Relaxed point defects in Ca2GeO4 (I4/mmm)

Each is one defect in a periodic cell, named by the atoms that it adds and removes. Nearby atoms may have rearranged, and its site needn't be the most stable one. Unless it was free, the lattice is the bulk crystal's, which may come from another functional.

Cu in place of one Ca atom (Ca17CuGe9O36, charge -1), loosely relaxed in r2SCAN:
63
Lattice="-5.5955 -5.5955 -5.8532 -5.5955 5.5955 -5.8532 5.5955 -5.5955 -5.8532" pbc="T T T"
Ge -5.588 -5.6 -17.504
O -5.377 -5.586 -15.568
O -3.504 -3.57 -13.61
O -7.564 -3.399 -13.64
Ca -1.953 -5.603 -13.397
Ca -5.616 -1.813 -13.407
Ca -1.839 -1.824 -13.42
O -3.726 -5.598 -11.8
Ge -7.424 -3.737 -11.797
Ge -3.747 -3.737 -11.77
O -5.579 -3.551 -11.8
Ge 0.005 -3.745 -11.689
O -3.681 -1.841 -11.657
Ge -7.477 0.004 -11.656
O 0.052 -9.319 -11.606
O -1.854 -7.475 -11.601
O -1.856 -3.711 -11.588
O -7.537 -1.864 -11.556
O 0.047 -1.875 -11.587
Ge -3.714 0.002 -11.642
O -1.824 -0.002 -11.479
Ca -5.583 -5.597 -10.087
Ca -1.859 -9.249 -9.979
Ca -1.905 -5.594 -10
Ca -5.588 -1.887 -10.001
Ca -1.917 -1.932 -9.976
O -3.796 -7.352 -9.825
O 0.076 -7.368 -9.802
O -3.811 -3.797 -9.842
O 0.076 -3.842 -9.803
O -3.846 -0.051 -9.756
O -7.45 -0.025 -9.765
Cu -0.572 -0.006 -8.035
O -1.948 -2.218 -7.776
O -1.868 -5.584 -7.708
O 1.977 -5.555 -7.68
O 2.053 -2.076 -7.739
O -5.619 -1.985 -7.736
O -5.615 1.984 -7.732
Ca 0.003 -3.755 -7.562
Ca 3.767 -3.772 -7.565
Ca -3.797 0.011 -7.555
Ca -3.752 -3.752 -7.55
Ca -3.756 3.748 -7.547
O -1.62 -0.004 -6.367
O -5.698 0 -5.996
O -3.745 -5.604 -5.888
O -0.008 -5.576 -5.888
O 0.015 -2.055 -5.904
Ge -1.832 -1.863 -5.934
Ge 1.849 -1.864 -5.893
O -3.711 -1.701 -5.879
O -3.707 1.712 -5.865
Ge -5.587 -1.849 -5.845
O 1.928 -3.753 -5.702
O -1.968 -3.729 -5.657
Ca -3.772 -3.746 -4.082
Ca -0.005 -3.725 -4.145
Ca -3.699 0.006 -4.109
O -1.797 1.638 -4.054
Ca -3.753 3.746 -4.081
O -1.818 -1.613 -4.047
O -0.079 -0.007 -1.845

Cu in place of one Ca atom (Ca17CuGe9O36, charge +1), loosely relaxed in r2SCAN:
63
Lattice="-5.5955 -5.5955 -5.8532 -5.5955 5.5955 -5.8532 5.5955 -5.5955 -5.8532" pbc="T T T"
O -5.407 -5.596 -15.412
Cu -4.595 -5.596 -13.749
O -4.025 -3.782 -13.653
O -7.564 -3.618 -13.565
Ca -9.299 -1.883 -13.433
Ca -5.686 -1.906 -13.407
Ca -1.805 -1.804 -13.409
O -3.934 -5.595 -12.028
O -1.912 -7.35 -11.913
O -1.912 -3.841 -11.915
Ge -7.447 -3.743 -11.704
Ge -3.764 -3.714 -11.697
O -3.628 -1.884 -11.721
O -7.491 -1.84 -11.678
Ge -3.697 0 -11.686
O -0.032 -9.341 -11.623
O -5.606 -3.589 -11.558
O -0.032 -1.849 -11.626
O -1.796 0 -11.429
Ca -1.827 -5.595 -9.992
Ca -5.613 -1.809 -10.005
Ca -1.791 -9.316 -9.923
O -3.64 -7.269 -9.86
O -3.639 -3.915 -9.861
Ca -1.793 -1.873 -9.922
O -0.129 -7.412 -9.833
O -0.131 -3.778 -9.834
O -7.412 0 -9.814
O -3.834 -0.004 -9.807
O -5.532 -1.939 -7.753
O 1.572 -1.816 -7.798
O -5.531 1.938 -7.754
O -1.889 -5.595 -7.746
O 2.067 -5.59 -7.699
O -1.967 -1.977 -7.711
Ca 3.789 -3.788 -7.555
Ca -3.702 -3.712 -7.58
Ca -0.092 -3.69 -7.554
Ca -7.21 0 -7.602
Ca -3.612 0 -7.54
O 0.032 -5.595 -5.954
Ge -5.575 -5.595 -5.885
O -3.757 -5.595 -5.863
Ge -1.859 -5.595 -5.869
O 1.967 -3.71 -5.856
Ge -5.6 -1.861 -5.862
Ge -1.851 -1.852 -5.85
O -5.519 0 -5.93
Ge -5.6 1.861 -5.863
O -1.895 -3.753 -5.823
O -3.747 -1.887 -5.788
Ge 1.831 -1.88 -5.841
O -1.882 0.001 -5.799
O -3.747 1.888 -5.787
O -0.01 -2.005 -5.703
Ca -0.019 -3.788 -4.152
Ca -3.7 -3.69 -4.213
Ca -0.032 0.001 -4.197
Ca -3.701 3.69 -4.213
Ca -3.694 0.001 -4.132
O -1.928 -1.895 -3.932
O -1.925 1.899 -3.933
O -0.108 0.002 -1.895

Cu in place of one Ca atom (Ca17CuGe9O36, charge -3), loosely relaxed in r2SCAN:
63
Lattice="-5.5955 -5.5955 -5.8532 -5.5955 5.5955 -5.8532 5.5955 -5.5955 -5.8532" pbc="T T T"
O -5.594 -5.379 -15.507
O -3.334 -7.559 -13.675
O -7.685 -3.495 -13.628
O -3.509 -3.497 -13.629
Ca -1.817 -5.619 -13.404
Ca -5.597 -1.901 -13.39
Ca -1.819 -1.851 -13.443
Ge -3.731 -7.44 -11.804
O -3.572 -5.591 -11.79
Ge -3.736 -3.753 -11.776
O -5.596 -3.722 -11.842
O -0.001 -5.613 -11.677
O -5.596 -0.092 -11.721
O -9.313 0.029 -11.661
Ge -7.452 -0.007 -11.672
Ge -3.74 -0.008 -11.671
O -1.879 0.028 -11.659
Ge -0.001 -7.482 -11.644
O -1.852 -3.697 -11.582
Ge 0 -3.73 -11.637
O -3.719 -1.873 -11.551
O -1.87 -7.542 -11.52
O -7.473 -1.873 -11.549
O 0 -1.853 -11.527
Ca -1.891 -5.597 -10.008
Ca -5.595 -1.988 -9.996
Ca -9.287 -1.872 -9.982
Ca -1.904 -1.871 -9.982
O -7.327 -3.853 -9.786
O -3.863 -3.851 -9.788
O -7.441 0.121 -9.754
O -3.751 0.12 -9.753
O 0.003 -7.518 -9.728
O -0.003 -3.819 -9.704
Cu 0.004 -0.562 -7.991
O -1.899 -5.677 -7.775
O 1.898 -5.672 -7.775
O -2.261 -1.962 -7.824
O -5.596 -1.813 -7.749
O -5.596 1.913 -7.719
Ca -3.744 -3.754 -7.551
Ca 3.743 -3.755 -7.55
Ca -3.78 -0.023 -7.551
Ca -3.779 3.744 -7.59
Ca 0 -3.858 -7.537
O 0.001 -1.677 -6.384
Ge -1.864 -1.845 -5.953
O -5.596 -3.74 -5.925
O -1.734 -3.718 -5.907
O 1.733 -3.718 -5.904
O -2.023 0.004 -5.937
Ge -1.861 1.842 -5.922
O -3.726 -1.946 -5.671
O -3.744 1.896 -5.726
Ca -3.705 -0.003 -4.155
Ca 0 0 -4.242
Ca -3.768 -3.789 -4.08
Ca 3.769 -3.79 -4.079
Ca -0.002 -3.715 -4.119
O -1.607 -1.825 -4.027
O 1.604 -1.826 -4.027
O -0.003 -0.106 -1.931
Ge 0 -0.005 -0.012

Cu in place of one Ca atom (Ca17CuGe9O36, atomic moments summing to 1 μB), loosely relaxed in r2SCAN:
63
Lattice="-5.5955 -5.5955 -5.8532 -5.5955 5.5955 -5.8532 5.5955 -5.5955 -5.8532" pbc="T T T"
Ge -5.583 -5.595 -17.518
O -5.487 -5.597 -15.541
Cu -4.671 -5.596 -13.8
O -3.904 -3.687 -13.647
O -7.566 -3.611 -13.577
Ca -1.676 -5.596 -13.44
Ca -9.308 -1.874 -13.428
Ca -5.647 -1.898 -13.412
Ca -1.833 -1.819 -13.404
O -3.969 -5.595 -12.006
O -1.894 -7.326 -11.855
O -1.894 -3.864 -11.857
Ge -7.444 -3.738 -11.714
Ge -3.763 -3.732 -11.722
O -3.619 -1.88 -11.662
O -0.041 -1.867 -11.651
O -7.495 -1.842 -11.67
Ge -3.698 0.001 -11.677
O -0.042 -9.323 -11.647
O -5.608 -3.563 -11.591
O -1.827 0 -11.484
Ca -1.843 -5.595 -9.985
Ca -5.604 -1.814 -10.004
Ca -1.803 -9.322 -9.944
O -3.663 -7.274 -9.857
O -3.662 -3.911 -9.859
Ca -1.805 -1.868 -9.944
O -0.11 -7.416 -9.825
O -0.111 -3.773 -9.826
O -7.406 0.001 -9.811
O -3.842 -0.003 -9.789
O -5.542 -1.918 -7.756
O 1.693 -1.911 -7.791
O -5.54 1.917 -7.757
O -1.884 -5.593 -7.745
O 2.027 -5.591 -7.704
O -1.97 -1.985 -7.723
Ca 3.762 -3.774 -7.55
Ca -3.713 -3.721 -7.575
Ca -0.052 -3.696 -7.559
Ca -3.643 0 -7.545
O -3.747 -5.594 -5.865
Ge -1.86 -5.595 -5.865
O 0.03 -5.595 -5.947
Ge -5.6 -1.857 -5.861
Ge -1.849 -1.856 -5.861
Ge 1.833 -1.862 -5.867
O -5.5 0 -5.923
Ge -5.6 1.858 -5.862
O -1.899 -3.753 -5.815
O 1.978 -3.714 -5.799
O -3.743 -1.89 -5.787
O -1.886 0.001 -5.824
O -3.742 1.89 -5.785
O -0.013 -2.031 -5.736
Ca -0.008 -3.782 -4.151
Ca -3.691 -3.665 -4.195
Ca -0.02 0.001 -4.185
Ca -3.691 3.666 -4.195
Ca -3.683 0 -4.138
O -1.904 -1.864 -3.938
O -1.902 1.866 -3.939
O -0.095 0.002 -1.858

Ni in place of one Ge atom (Ca18Ge8NiO36, charge -2, atomic moments summing to 2 μB), loosely relaxed in r2SCAN:
63
Lattice="-5.5955 -5.5955 -5.8532 -5.5955 5.5955 -5.8532 5.5955 -5.5955 -5.8532" pbc="T T T"
O -3.736 -3.739 -13.603
Ca -1.869 -5.599 -13.414
Ca -5.593 -1.873 -13.413
Ca -1.778 -1.779 -13.395
O -1.871 -7.445 -11.705
O -3.717 -5.598 -11.707
O -0.002 -5.598 -11.697
O -5.594 -3.741 -11.705
Ge -3.724 -3.728 -11.706
O -1.87 -3.748 -11.705
O -7.431 -1.876 -11.715
O -3.761 -1.876 -11.704
O -5.594 -0.002 -11.706
Ge -3.738 -0.004 -11.706
O -1.939 -0.005 -11.704
Ca -1.87 -5.597 -10.001
Ca -5.596 -1.872 -10.001
Ca -1.771 -1.781 -10.019
O 0.001 -7.426 -9.795
O 0.003 -3.766 -9.797
O -7.453 -3.736 -9.811
O -3.737 -3.743 -9.81
O -7.422 -0.01 -9.798
O -3.772 0.001 -9.796
O 0.005 -0.006 -9.662
O -1.819 -5.594 -7.766
O 1.827 -5.6 -7.764
O 1.86 -1.859 -7.751
O -5.593 -1.821 -7.763
O -5.597 1.811 -7.765
O -1.852 1.849 -7.751
O -1.858 -1.86 -7.749
Ca 0 -3.728 -7.56
Ca -3.725 -0.003 -7.561
Ca -3.818 -3.819 -7.542
Ca 3.819 -3.822 -7.542
Ca 0.002 -0.003 -7.507
Ca -3.817 3.816 -7.542
O -3.654 -5.597 -5.859
Ge -1.855 -5.598 -5.855
O -5.594 -3.66 -5.855
O -1.835 -3.726 -5.85
O 1.838 -3.726 -5.857
Ge -5.595 -1.861 -5.852
Ge -1.869 -1.873 -5.852
O 0.002 -1.862 -5.856
Ge 1.872 -1.873 -5.855
O -3.723 -1.847 -5.852
O -3.722 1.84 -5.858
Ge -5.594 1.855 -5.855
Ge -1.869 1.866 -5.855
O -5.591 3.655 -5.863
O -1.873 -0.003 -5.85
Ca -3.818 -3.822 -4.166
Ca 3.822 -3.822 -4.166
Ca 0.003 -0.004 -4.202
Ca -3.816 3.814 -4.166
Ca 0.002 -3.729 -4.148
Ca -3.722 -0.002 -4.148
O -1.854 -1.86 -3.956
O 1.855 -1.862 -3.958
O -0.002 0.001 -2.047
Ni 0.001 -0.003 -0.002

Ni in place of one Ge atom (Ca18Ge8NiO36), loosely relaxed in r2SCAN:
63
Lattice="-5.5955 -5.5955 -5.8532 -5.5955 5.5955 -5.8532 5.5955 -5.5955 -5.8532" pbc="T T T"
O -3.74 -7.448 -13.603
O -3.74 -3.743 -13.602
Ca -1.881 -5.597 -13.415
Ca -5.594 -1.887 -13.413
Ca -1.833 -1.834 -13.399
O 0 -9.355 -11.704
O -1.861 -7.469 -11.706
O -3.722 -5.598 -11.707
O -0.001 -5.598 -11.698
O -5.594 -3.728 -11.706
Ge -3.727 -3.73 -11.706
O -1.861 -3.726 -11.707
O -7.464 -1.865 -11.713
O -3.727 -1.865 -11.702
O -5.594 -0.002 -11.706
Ge -3.733 -0.003 -11.706
O -1.837 -0.006 -11.702
Ca -1.882 -5.597 -10
Ca -5.595 -1.885 -9.999
Ca -1.826 -1.836 -10.015
O 0.001 -7.483 -9.814
O -7.45 -3.738 -9.812
O -3.741 -3.748 -9.811
O 0 -3.708 -9.817
O -7.48 -0.008 -9.818
O -3.715 0.001 -9.816
O 0.005 -0.009 -9.805
O -1.875 -5.594 -7.746
O 1.885 -5.603 -7.744
O -5.593 -1.88 -7.743
O -1.852 -1.857 -7.748
O -1.852 1.848 -7.749
O -5.594 1.868 -7.745
Ca 0.002 -3.715 -7.561
Ca -3.712 -0.004 -7.561
Ca -3.764 -3.763 -7.546
Ca 3.764 -3.767 -7.546
Ca 0.001 -0.004 -7.547
Ca -3.762 3.761 -7.547
O -3.755 -5.597 -5.862
Ge -1.86 -5.598 -5.855
O -1.869 -3.736 -5.851
O 1.872 -3.737 -5.858
Ge -5.594 -1.865 -5.851
O -3.732 -1.871 -5.851
Ge -1.866 -1.87 -5.853
O 0.002 -1.874 -5.856
Ge 1.869 -1.871 -5.855
Ge -5.594 1.859 -5.854
O -3.732 1.865 -5.854
Ge -1.866 1.864 -5.854
O -5.591 3.754 -5.869
O -1.869 -0.003 -5.85
Ca -3.763 -3.769 -4.162
Ca 3.765 -3.768 -4.161
Ca 0.001 -0.003 -4.163
Ca -3.762 3.762 -4.162
Ca 0.004 -3.716 -4.147
Ca -3.709 -0.004 -4.146
O -1.851 -1.858 -3.958
O 1.852 -1.857 -3.96
O -0.004 0.005 -1.906
Ni 0.002 -0.003 -0.003

Ni in place of one Ge atom (Ca18Ge8NiO36, charge -4, atomic moments summing to 2 μB), loosely relaxed in r2SCAN:
63
Lattice="-5.5955 -5.5955 -5.8532 -5.5955 5.5955 -5.8532 5.5955 -5.5955 -5.8532" pbc="T T T"
O -3.743 -3.74 -13.652
Ca -1.869 -5.598 -13.405
Ca -5.592 -1.875 -13.404
Ca -1.781 -1.78 -13.39
Ge 0.001 -7.462 -11.703
O -1.863 -7.441 -11.706
O -3.723 -5.598 -11.71
O -0.001 -5.598 -11.699
O -1.863 -3.752 -11.704
O -5.594 -3.734 -11.704
Ge -3.721 -3.725 -11.705
O -7.436 -1.868 -11.718
O -3.757 -1.868 -11.7
O -5.595 -0.003 -11.702
Ge -3.731 -0.004 -11.704
O -1.924 -0.006 -11.704
Ca -1.871 -5.596 -10.009
Ca -5.599 -1.876 -10.01
Ca -9.405 -1.783 -10.024
Ca -1.768 -1.782 -10.024
O 0.001 -7.441 -9.755
O -3.742 -3.752 -9.76
O -7.451 -3.736 -9.762
O 0.004 -3.747 -9.758
O -7.446 -0.014 -9.758
O -3.75 0.006 -9.756
O 0.005 -0.007 -9.643
O -1.836 -5.591 -7.805
O 1.845 -5.603 -7.803
O -1.855 -1.855 -7.799
O 1.853 -1.855 -7.801
O -5.592 -1.842 -7.803
O -5.6 1.828 -7.805
O -1.844 1.842 -7.801
Ca 0 -3.726 -7.551
Ca -3.724 -0.005 -7.552
Ca -3.82 -3.818 -7.537
Ca 3.819 -3.822 -7.537
Ca 0.001 -0.003 -7.5
Ca -3.818 3.818 -7.537
O -3.669 -5.596 -5.862
Ge -1.862 -5.598 -5.856
O -5.595 -3.674 -5.852
O 1.842 -3.734 -5.859
Ge -1.872 -1.876 -5.852
O 0.002 -1.868 -5.857
Ge 1.875 -1.876 -5.856
O -3.73 -1.846 -5.851
O -3.73 1.837 -5.86
Ge -5.594 1.861 -5.856
Ge -1.872 1.87 -5.857
O -5.59 3.668 -5.865
Ni -5.594 5.593 -5.855
O -1.837 -3.734 -5.847
O -1.868 -0.003 -5.849
Ca -3.816 -3.825 -4.171
Ca 3.82 -3.824 -4.171
Ca 0.005 -3.725 -4.157
Ca -3.721 -0.002 -4.156
Ca 0.003 -0.005 -4.209
O -1.846 -1.854 -3.906
O 1.849 -1.856 -3.908
O -0.004 0.002 -2.067

Ni in place of one Ge atom (Ca18Ge8NiO36, charge -1, atomic moments summing to 1 μB), relaxed in r2SCAN:
63
Lattice="-5.5955 -5.5955 -5.8532 -5.5955 5.5955 -5.8532 5.5955 -5.5955 -5.8532" pbc="T T T"
O -3.746 -7.444 -13.611
O -3.747 -3.75 -13.61
Ca -1.866 -5.598 -13.414
Ca -5.593 -1.871 -13.414
Ca -1.821 -1.822 -13.383
O -1.873 -7.452 -11.706
O -3.725 -5.598 -11.707
O -0.002 -5.598 -11.698
O -5.594 -3.752 -11.705
Ge -3.731 -3.736 -11.706
O -1.873 -3.742 -11.705
O -7.437 -1.879 -11.714
O -3.755 -1.879 -11.704
O -5.594 -0.002 -11.706
Ge -3.737 -0.004 -11.706
O -1.913 -0.006 -11.704
Ca -1.867 -5.598 -10.001
Ca -5.596 -1.87 -9.999
Ca -1.816 -1.823 -10.031
O 0.001 -7.448 -9.803
O -3.748 -3.754 -9.802
O 0.003 -3.745 -9.805
O -7.441 -0.009 -9.805
O -3.753 0 -9.803
O 0.004 -0.006 -9.808
O -1.838 -5.594 -7.759
O 1.845 -5.6 -7.757
O -1.847 -1.85 -7.757
O -5.593 -1.842 -7.754
O -5.597 1.833 -7.756
O -1.842 1.839 -7.758
Ca 0 -3.73 -7.561
Ca -3.728 -0.003 -7.561
Ca 0.002 -0.003 -7.551
Ca -3.774 -3.777 -7.53
Ca 3.776 -3.78 -7.53
Ca -3.774 3.773 -7.53
O -3.679 -5.597 -5.86
Ge -1.857 -5.598 -5.855
O -5.594 -3.691 -5.855
O -1.841 -3.722 -5.85
O 1.844 -3.723 -5.857
Ge -5.595 -1.864 -5.852
O -3.72 -1.854 -5.852
Ge -1.862 -1.865 -5.853
O 0.002 -1.85 -5.856
Ge 1.865 -1.865 -5.855
O -1.865 -0.003 -5.85
O -3.72 1.847 -5.857
Ge -5.594 1.859 -5.854
Ge -1.862 1.859 -5.855
O -5.591 3.685 -5.863
Ca -3.774 -3.78 -4.178
Ca 3.778 -3.78 -4.178
Ca 0.002 -0.003 -4.157
Ca -3.773 3.773 -4.178
Ca 0.002 -3.731 -4.146
Ca -3.726 -0.003 -4.147
O 1.845 -1.851 -3.951
O -1.849 1.849 -3.951
O -1.844 -1.85 -3.949
O -0.002 0.001 -1.903
Ni 0.001 -0.003 -0.003

Al in place of one Ge atom (AlCa18Ge8O36, charge +1), loosely relaxed in r2SCAN:
63
Lattice="-5.5955 -5.5955 -5.8532 -5.5955 5.5955 -5.8532 5.5955 -5.5955 -5.8532" pbc="T T T"
O -5.595 -4.782 -15.843
O -3.78 -7.328 -13.664
O -3.718 -3.756 -13.603
Ca -5.596 -1.871 -13.453
Ca -5.592 -5.541 -13.436
Ca -1.962 -5.528 -13.417
Ca -9.311 -1.852 -13.429
Ca -1.878 -1.85 -13.428
Ge -3.732 -7.452 -11.76
O -1.853 -7.534 -11.737
O -3.621 -5.604 -11.66
O -5.595 -3.916 -11.709
Ge -3.749 -3.749 -11.699
O -1.875 -3.658 -11.708
Ge 0.001 -3.675 -11.672
O -7.3 -1.89 -11.673
O -3.89 -1.891 -11.673
O -9.306 -0.081 -11.609
O -1.883 -0.08 -11.609
O 0.002 -9.549 -11.28
O 0 -1.848 -11.226
Ca -1.842 -5.601 -10.005
Ca -9.123 -1.927 -10.03
Ca -2.066 -1.926 -10.029
O 0 -7.273 -9.87
Ca -5.595 -1.933 -9.93
O -0.001 -4.05 -9.831
O -7.449 -3.729 -9.797
O -3.741 -3.727 -9.797
O -7.33 0.053 -9.821
O -3.861 0.054 -9.821
O -1.977 -5.693 -7.771
O 1.978 -5.693 -7.771
O -1.814 -1.732 -7.81
O -1.876 1.834 -7.749
O -5.595 2.181 -7.691
Ca -0.001 -3.69 -7.602
O -5.595 -2.345 -7.626
Ca -3.636 0.068 -7.564
Ca -3.744 -3.875 -7.546
Ca 3.747 -3.877 -7.545
O -5.596 0.014 -6.221
O 0.001 -5.514 -6.031
O -1.856 -3.723 -5.986
O 1.858 -3.722 -5.988
Ge -1.848 -5.615 -5.886
Ge 1.849 -5.614 -5.886
O -3.741 -1.937 -5.883
Ge -1.862 -1.857 -5.906
Ge -5.595 -1.783 -5.86
O 0 -1.787 -5.905
O -3.72 1.937 -5.855
Al -5.595 5.437 -5.902
O -1.973 -0.009 -5.808
Ge -1.846 1.847 -5.845
Ca -3.519 -3.675 -4.16
Ca -0.001 -3.7 -4.152
Ca 3.521 -3.675 -4.16
Ca -3.753 -0.006 -4.152
Ca 0.002 -0.067 -4.139
O -1.84 -1.933 -4.001
O 1.841 -1.935 -4.002
O 0.002 -0.073 -1.856

Al in place of one Ge atom (AlCa40Ge19O80, charge -1), relaxed in r2SCAN:
140
Lattice="9.3258 -5.5955 5.8532 5.5955 -9.3258 -5.8532 7.4607 11.191 0" pbc="T T T"
Al 5.596 -9.327 -5.851
Ca 7.413 -7.509 -4.161
Ca 7.459 -3.74 -4.154
Ca 11.192 -3.719 -4.154
Ca 11.241 0.049 -4.159
Ca 14.877 0.046 -4.158
Ca 11.238 3.684 -4.158
O 9.333 -5.589 -3.957
O 9.318 -1.872 -3.957
O 9.329 -9.324 -3.95
O 5.598 -5.59 -3.95
O 13.056 -1.87 -3.95
O 9.319 1.865 -3.949
O 13.055 1.863 -3.927
O 11.183 -11.185 -1.897
O 7.463 -7.46 -1.893
O 11.193 -7.461 -1.899
O 14.921 -7.466 -1.898
O 3.739 -3.74 -1.897
O 7.461 -3.73 -1.9
O 11.196 -3.728 -1.899
O 14.926 -3.733 -1.897
O 7.458 0.003 -1.897
O 11.186 -0.002 -1.89
O 14.923 -0.006 -1.89
O 7.462 3.734 -1.896
O 11.186 3.732 -1.89
Ca 9.323 -9.332 -1.704
Ca 13.057 -9.342 -1.703
Ca 5.591 -5.599 -1.705
Ca 9.321 -5.6 -1.711
Ca 13.059 -5.597 -1.707
Ca 16.8 -5.594 -1.703
Ca 5.582 -1.864 -1.705
Ca 9.328 -1.86 -1.712
Ca 13.06 -1.861 -1.704
Ca 16.797 -1.865 -1.708
Ca 5.584 1.864 -1.703
Ca 9.327 1.868 -1.704
Ca 13.056 1.864 -1.709
Ca 9.327 5.605 -1.708
O 14.922 -13.062 0.001
Ge 11.196 -11.196 0
O 13.054 -11.19 0
Ge 14.921 -11.218 0
O 16.789 -11.19 -0.001
O 11.192 -9.326 -0.003
O 14.921 -9.334 -0.002
Ge 7.461 -7.461 -0.001
O 9.328 -7.462 -0.006
Ge 11.193 -7.463 -0.003
O 13.059 -7.463 -0.005
Ge 14.923 -7.468 -0.001
O 16.786 -7.464 -0.002
Ge 18.655 -7.459 -0.001
O 7.46 -5.595 -0.006
O 11.196 -5.596 -0.009
O 14.924 -5.598 -0.002
O 18.648 -5.599 0
Ge 3.727 -3.726 -0.002
O 5.596 -3.73 -0.003
Ge 7.459 -3.729 -0.004
O 9.327 -3.727 -0.01
Ge 11.193 -3.731 -0.004
O 13.061 -3.732 -0.003
Ge 14.929 -3.732 0
O 16.795 -3.732 -0.001
Ge 18.678 -3.731 -0.001
O 20.521 -3.731 0.001
O 3.733 -1.867 0
O 7.458 -1.863 -0.004
O 11.191 -1.865 -0.001
O 14.924 -1.868 0.004
O 18.649 -1.865 -0.001
O 1.861 -0.001 -0.002
Ge 3.705 0 0
O 5.588 0.001 0
Ge 7.453 0.001 -0.001
O 9.322 0.001 0.002
Ge 11.19 0 0.002
O 13.056 -0.004 0.008
Ge 14.923 -0.003 0.003
O 16.787 -0.002 0.002
O 3.734 1.868 -0.001
O 7.458 1.867 0.001
O 11.187 1.865 0.008
O 14.923 1.863 0.004
Ge 3.727 3.728 -0.001
O 5.597 3.732 0.001
Ge 7.459 3.737 0
O 9.324 3.732 0.004
Ge 11.189 3.732 0.002
O 13.055 3.731 0.004
O 3.731 5.595 -0.001
O 7.462 5.603 0.001
O 11.191 5.595 0.002
O 5.594 7.459 0
Ge 7.462 7.487 -0.001
O 9.328 7.458 -0.001
O 7.462 9.33 -0.003
Ca 13.055 -9.336 1.707
Ca 9.327 -5.595 1.707
Ca 13.055 -5.599 1.704
Ca 16.798 -5.595 1.702
Ca 5.587 -1.867 1.707
Ca 9.323 -1.871 1.703
Ca 13.055 -1.872 1.711
Ca 16.8 -1.867 1.704
Ca 5.583 1.862 1.702
Ca 9.323 1.866 1.706
Ca 13.062 1.869 1.71
Ca 16.792 1.867 1.703
Ca 9.326 5.611 1.702
Ca 13.06 5.6 1.703
O 11.196 -7.463 1.889
O 14.921 -7.465 1.895
O 7.46 -3.725 1.888
O 11.196 -3.728 1.888
O 14.925 -3.733 1.896
O 7.457 0.001 1.895
O 11.187 -0.003 1.898
O 14.922 -0.001 1.899
O 18.644 0.007 1.896
O 7.462 3.734 1.897
O 11.19 3.73 1.898
O 14.92 3.728 1.892
O 11.198 7.454 1.895
O 9.325 -5.594 3.925
O 13.064 -5.595 3.949
O 9.326 -1.861 3.948
O 16.785 1.858 3.949
O 13.052 5.592 3.949
O 13.064 -1.859 3.956
O 13.05 1.858 3.956
Ca 11.143 -7.415 4.157
Ca 7.51 -3.78 4.157
Ca 11.141 -3.781 4.158
Ca 11.191 -0.013 4.153
Ca 14.924 0.009 4.153
Ca 14.97 3.78 4.16

N in place of one O atom (Ca18Ge9NO35, charge -1), loosely relaxed in r2SCAN:
63
Lattice="-5.5955 -5.5955 -5.8532 -5.5955 5.5955 -5.8532 5.5955 -5.5955 -5.8532" pbc="T T T"
O -7.45 -3.734 -13.606
O -3.74 -3.732 -13.605
Ca -1.82 -9.333 -13.394
Ca -1.855 -5.597 -13.409
Ca -1.851 -1.866 -13.408
Ca -5.596 -1.847 -13.407
O -1.879 -7.361 -11.708
O -3.793 -5.602 -11.707
O -0.003 -5.577 -11.707
Ge -7.445 -3.733 -11.709
O -5.597 -3.729 -11.709
Ge -3.747 -3.732 -11.707
O -1.888 -3.732 -11.704
Ge -0.002 -3.733 -11.707
O -7.399 -1.862 -11.709
O -3.796 -1.862 -11.705
O -9.316 -0.108 -11.708
O -1.879 -0.108 -11.707
Ca -1.823 -9.333 -10.02
Ca -1.854 -5.596 -10.006
Ca -1.854 -1.868 -10.007
Ca -5.597 -1.845 -10.007
O -0.002 -7.375 -9.786
O -7.452 -3.731 -9.81
O -3.745 -3.732 -9.809
O -0.001 -3.731 -9.81
O -0.002 -0.089 -9.782
O -7.452 0 -9.812
O -3.742 0.002 -9.811
O -1.855 -1.873 -7.75
O 1.853 -1.872 -7.751
O -5.596 -1.78 -7.777
O -1.856 -5.591 -7.749
O 1.854 -5.595 -7.748
O -5.597 1.865 -7.75
Ca -0.002 -3.733 -7.568
Ca -3.745 -0.002 -7.554
Ca -0.001 -0.021 -7.553
Ca -3.748 3.73 -7.556
Ca -3.777 -3.739 -7.539
Ge -5.597 -5.559 -5.854
Ge -1.874 -5.591 -5.854
Ge 1.87 -5.592 -5.853
O -0.002 -5.495 -5.852
N -5.596 -3.732 -5.856
O -1.975 -3.733 -5.852
O 1.972 -3.734 -5.854
O 0 -1.972 -5.853
Ge -5.596 -1.907 -5.853
Ge -1.875 -1.874 -5.854
Ge 1.875 -1.874 -5.855
O -3.718 -1.765 -5.853
O -1.803 -0.007 -5.855
O -3.71 1.864 -5.856
O -5.596 3.708 -5.854
Ca -3.774 -3.738 -4.166
Ca -3.742 0 -4.153
Ca 0 -0.021 -4.155
Ca -3.743 3.728 -4.155
Ca -0.001 -3.732 -4.141
O -1.856 -1.871 -3.957
O 1.853 -1.873 -3.958
O 0 -0.09 -1.926
